Relaxed crystal structures

Cd4Se3S (P-43m), relaxed in r2SCAN:
{"group": "P-43m", "cell": {"a": 6.07}, "sites": [["Cd", "4e", 0.2439, 0.2439, 0.2439], ["Se", "3c", 0, 0.5, 0.5], ["S", "1a", 0, 0, 0]]}

Cd4SeS3 (R-3m), relaxed in r2SCAN:
{"group": "R-3m", "cell": {"a": 3.898, "c": 38.183}, "sites": [["Se", "3a", 0, 0, 0], ["Cd", "6c", 0, 0, 0.1258], ["S", "6c", 0, 0, 0.2484], ["Cd", "6c", 0, 0, 0.3774], ["S", "3b", 0, 0, 0.5]]}

Cd5SeS4 (I4/m), relaxed in r2SCAN:
{"group": "I4/m", "cell": {"a": 8.695, "c": 5.506}, "sites": [["Se", "2a", 0, 0, 0], ["S", "8h", 0.1988, 0.3993, 0], ["Cd", "2b", 0, 0, 0.5], ["Cd", "8h", 0.3073, 0.1033, 0]]}

In2SeS2 (R-3m), relaxed in r2SCAN:
{"group": "R-3m", "cell": {"a": 3.868, "c": 28.192}, "sites": [["Se", "3a", 0, 0, 0], ["In", "6c", 0, 0, 0.4004], ["S", "6c", 0, 0, 0.2239]]}

Cd2SeS (I41/amd), relaxed in r2SCAN:
{"group": "I4_1/amd", "origin": 1, "cell": {"a": 5.576, "c": 11.131}, "sites": [["Se", "4a", 0, 0, 0], ["S", "4b", 0, 0, 0.5], ["Cd", "8e", 0, 0, 0.2572]]}

Cd3SeS2 (Immm), relaxed in r2SCAN:
{"group": "Immm", "cell": {"a": 3.908, "b": 11.737, "c": 5.539}, "sites": [["Se", "2a", 0, 0, 0], ["S", "4g", 0, 0.3336, 0], ["Cd", "2c", 0.5, 0.5, 0], ["Cd", "4h", 0, 0.3258, 0.5]]}

In2SeS2 (Fddd), relaxed in r2SCAN:
{"group": "Fddd", "origin": 2, "cell": {"a": 11.202, "b": 7.548, "c": 22.804}, "sites": [["In", "16g", 0.125, 0.125, 0.0451], ["In", "16g", 0.125, 0.125, 0.3751], ["Se", "16f", 0.125, 0.3892, 0.125], ["S", "32h", 0.1077, 0.3821, 0.4549]]}

Cd4SeS3 (I4/mmm), relaxed in r2SCAN:
{"group": "I4/mmm", "cell": {"a": 5.517, "c": 11.016}, "sites": [["Se", "2a", 0, 0, 0], ["S", "2b", 0, 0, 0.5], ["S", "4d", 0, 0.5, 0.25], ["Cd", "4c", 0, 0.5, 0], ["Cd", "4e", 0, 0, 0.2566]]}

Cd4SeS3 (I-42m), relaxed in r2SCAN:
{"group": "I-42m", "cell": {"a": 5.941, "c": 11.877}, "sites": [["Se", "2a", 0, 0, 0], ["S", "2b", 0, 0, 0.5], ["S", "4d", 0, 0.5, 0.25], ["Cd", "8i", 0.2572, 0.2572, 0.128]]}

SnSeS (Pmn21), relaxed in r2SCAN:
{"group": "Pmn2_1", "cell": {"a": 3.761, "b": 6.498, "c": 12.879}, "sites": [["Sn", "2a", 0, 0.0739, 0], ["Sn", "2a", 0, 0.4193, 0.5002], ["Se", "2a", 0, 0.4102, 0.1241], ["Se", "2a", 0, 0.7558, 0.376], ["S", "2a", 0, 0.0895, 0.6117], ["S", "2a", 0, 0.7444, 0.8885]]}

In2SeS2 (I41/amd), relaxed in r2SCAN:
{"group": "I4_1/amd", "origin": 2, "cell": {"a": 7.737, "c": 32.938}, "sites": [["In", "8e", 0, 0.25, 0.2054], ["In", "8c", 0, 0, 0], ["In", "16h", 0, 0.9877, 0.3323], ["S", "16h", 0, 0.9943, 0.2513], ["Se", "16h", 0, 0.9993, 0.0802], ["S", "16h", 0, 0.0216, 0.4133]]}

In2SeS2 (R3m), relaxed in r2SCAN:
{"group": "R3m", "cell": {"a": 3.956, "c": 28.832}, "sites": [["S", "3a", 0, 0, 0], ["In", "3a", 0, 0, 0.7034], ["S", "3a", 0, 0, 0.7872], ["In", "3a", 0, 0, 0.5082], ["Se", "3a", 0, 0, 0.2222]]}

Cd4Se3S (I-42m), relaxed in r2SCAN:
{"group": "I-42m", "cell": {"a": 6.07, "c": 12.134}, "sites": [["S", "2a", 0, 0, 0], ["Se", "2b", 0, 0, 0.5], ["Se", "4d", 0, 0.5, 0.25], ["Cd", "8i", 0.2427, 0.2427, 0.122]]}
